Relaxed structures: Fm-3m CrN(100) on Fm-3m CaSe(100)

2 cells of CrN(100) on 2 of CaSe(100), with [011] along [001]; the film is strained by +2.7% and −0.8% in the plane and −1.0% along its normal. The learned potential PET-MAD placed the film on the substrate, for up to three pairs of terminations. DFT then relaxed up to 6 Å on each side of the interface, with the rest of the substrate held and the rest of the film rigid, and the same atoms of each slab alone.

The interface (14 Ca, 44 Cr, 44 N and 14 Se atoms), relaxed in r2SCAN+rVV10:
116
Lattice="4.1864 4.1864 0 -4.1864 4.1864 0 0 0 56" pbc="T T F"
Se -2.093 2.092 7.276
Se -2.093 6.279 7.276
Ca -4.186 4.185 7.388
Ca 0.001 4.185 7.388
Ca -2.093 2.093 10.241
Ca 2.094 2.093 10.241
Se -0.002 4.186 10.283
Se 4.185 4.186 10.283
Ca 0 0 13.22
Se -2.093 2.093 13.22
Se 2.093 2.093 13.22
Ca 0 4.186 13.22
Se 0 0 16.181
Ca -2.093 2.093 16.181
Ca 2.093 2.093 16.181
Se 0 4.186 16.181
Ca 0 0 19.141
Se -2.093 2.093 19.141
Se 2.093 2.093 19.141
Ca 0 4.186 19.141
Ca 2.08 2.081 22.141
Se -0.014 4.176 22.135
Se 4.173 4.176 22.135
Ca 2.08 6.268 22.141
Ca -0.028 0.061 25.1
Se 2.061 2.08 25.143
Ca -0.028 4.247 25.101
Se 2.061 6.266 25.144
N -0.531 1.025 28.115
N -0.531 5.212 28.115
Cr -2.609 5.258 28.131
Cr 1.577 5.258 28.131
Cr -0.542 3.1 28.226
N -2.645 3.157 28.189
N 1.542 3.157 28.189
Cr -0.542 7.286 28.226
Cr -0.597 1.095 30.181
Cr -2.7 3.204 30.194
N -0.629 3.225 30.177
Cr 1.486 3.204 30.194
N -2.716 5.311 30.156
Cr -0.597 5.281 30.181
N 1.47 5.311 30.156
N -0.629 7.411 30.177
N -0.689 1.188 32.26
N -2.782 3.283 32.28
Cr -0.688 3.278 32.273
N 1.404 3.283 32.28
Cr -2.781 5.377 32.258
N -0.689 5.374 32.26
Cr 1.405 5.377 32.258
Cr -0.688 7.464 32.273
Cr -0.761 1.26 34.323
Cr -2.854 3.353 34.323
N -0.761 3.354 34.323
Cr 1.333 3.353 34.323
N -2.854 5.447 34.323
Cr -0.761 5.447 34.323
N 1.332 5.447 34.323
N -0.761 7.54 34.323
N -0.836 1.336 36.375
Cr 1.257 1.336 36.375
N -2.93 3.429 36.375
Cr -0.836 3.429 36.375
N 1.257 3.429 36.375
Cr 3.35 3.429 36.375
N -0.836 5.522 36.375
Cr 1.257 5.522 36.375
Cr -0.912 1.412 38.426
N 1.181 1.412 38.426
Cr -3.005 3.505 38.426
N -0.912 3.505 38.426
Cr 1.181 3.505 38.426
N 3.274 3.505 38.426
Cr -0.912 5.598 38.426
N 1.181 5.598 38.426
N -0.988 1.488 40.477
Cr 1.105 1.488 40.477
N -3.081 3.581 40.477
Cr -0.988 3.581 40.477
N 1.105 3.581 40.477
Cr 3.198 3.581 40.477
N -0.988 5.674 40.477
Cr 1.105 5.674 40.477
Cr -1.064 1.564 42.529
N 1.029 1.564 42.529
Cr -3.157 3.657 42.529
N -1.064 3.657 42.529
Cr 1.029 3.657 42.529
N 3.123 3.657 42.529
Cr -1.064 5.75 42.529
N 1.029 5.75 42.529
N -1.14 1.639 44.58
Cr 0.954 1.639 44.58
N -3.233 3.732 44.58
Cr -1.14 3.732 44.58
N 0.953 3.732 44.58
Cr 3.047 3.732 44.58
N -1.14 5.826 44.58
Cr 0.953 5.826 44.58
Cr -1.215 1.715 46.631
N 0.878 1.715 46.631
Cr -3.309 3.808 46.631
N -1.215 3.808 46.631
Cr 0.878 3.808 46.631
N 2.971 3.808 46.631
Cr -1.215 5.902 46.631
N 0.878 5.902 46.631
N -1.291 1.791 48.682
Cr 0.802 1.791 48.682
N -3.384 3.884 48.682
Cr -1.291 3.884 48.682
N 0.802 3.884 48.682
Cr 2.895 3.884 48.682
N -1.291 5.977 48.682
Cr 0.802 5.977 48.682

The strained slab of Fm-3m CrN(100) alone (44 Cr and 44 N atoms), relaxed in r2SCAN+rVV10:
88
Lattice="4.1864 4.1864 0 -4.1864 4.1864 0 0 0 33.6" pbc="T T F"
N -0.562 1.051 6.532
N -2.655 3.144 6.532
N 1.531 3.144 6.532
N -0.562 5.237 6.532
Cr -0.535 3.117 6.585
Cr -2.628 5.21 6.585
Cr 1.558 5.21 6.585
Cr -0.535 7.304 6.585
Cr -0.615 1.104 8.572
Cr -2.708 3.197 8.572
N -0.644 3.227 8.551
Cr 1.478 3.197 8.572
N -2.738 5.32 8.551
Cr -0.615 5.29 8.572
N 1.449 5.32 8.551
N -0.644 7.413 8.551
N -0.704 1.193 10.649
N -2.797 3.286 10.649
Cr -0.701 3.284 10.649
N 1.39 3.286 10.649
Cr -2.794 5.377 10.649
N -0.703 5.38 10.649
Cr 1.392 5.377 10.649
Cr -0.701 7.47 10.649
Cr -0.775 1.265 12.697
Cr -2.868 3.358 12.697
N -0.775 3.358 12.697
Cr 1.318 3.358 12.697
N -2.868 5.451 12.697
Cr -0.775 5.451 12.697
N 1.318 5.451 12.697
N -0.775 7.545 12.697
N -0.851 1.341 14.749
Cr 1.242 1.341 14.749
N -2.944 3.434 14.749
Cr -0.851 3.434 14.749
N 1.242 3.434 14.749
Cr 3.336 3.434 14.749
N -0.851 5.527 14.749
Cr 1.242 5.527 14.749
Cr -0.926 1.417 16.8
N 1.167 1.417 16.8
Cr -3.02 3.51 16.8
N -0.927 3.51 16.8
Cr 1.167 3.51 16.8
N 3.26 3.51 16.8
Cr -0.926 5.603 16.8
N 1.167 5.603 16.8
N -1.002 1.492 18.851
Cr 1.091 1.492 18.851
N -3.095 3.586 18.851
Cr -1.002 3.586 18.851
N 1.091 3.586 18.851
Cr 3.184 3.586 18.851
N -1.002 5.679 18.851
Cr 1.091 5.679 18.851
Cr -1.078 1.568 20.903
N 1.015 1.568 20.903
Cr -3.171 3.661 20.903
N -1.078 3.661 20.903
Cr 1.015 3.661 20.903
N 3.108 3.661 20.903
Cr -1.078 5.755 20.903
N 1.015 5.755 20.903
N -1.154 1.644 22.954
Cr 0.939 1.644 22.954
N -3.247 3.737 22.954
Cr -1.154 3.737 22.954
N 0.939 3.737 22.954
Cr 3.032 3.737 22.954
N -1.154 5.83 22.954
Cr 0.939 5.83 22.954
Cr -1.23 1.72 25.005
N 0.863 1.72 25.005
Cr -3.323 3.813 25.005
N -1.23 3.813 25.005
Cr 0.863 3.813 25.005
N 2.957 3.813 25.005
Cr -1.23 5.906 25.005
N 0.863 5.906 25.005
N -1.306 1.796 27.057
Cr 0.788 1.796 27.057
N -3.399 3.889 27.057
Cr -1.306 3.889 27.057
N 0.788 3.889 27.057
Cr 2.881 3.889 27.057
N -1.306 5.982 27.057
Cr 0.788 5.982 27.057
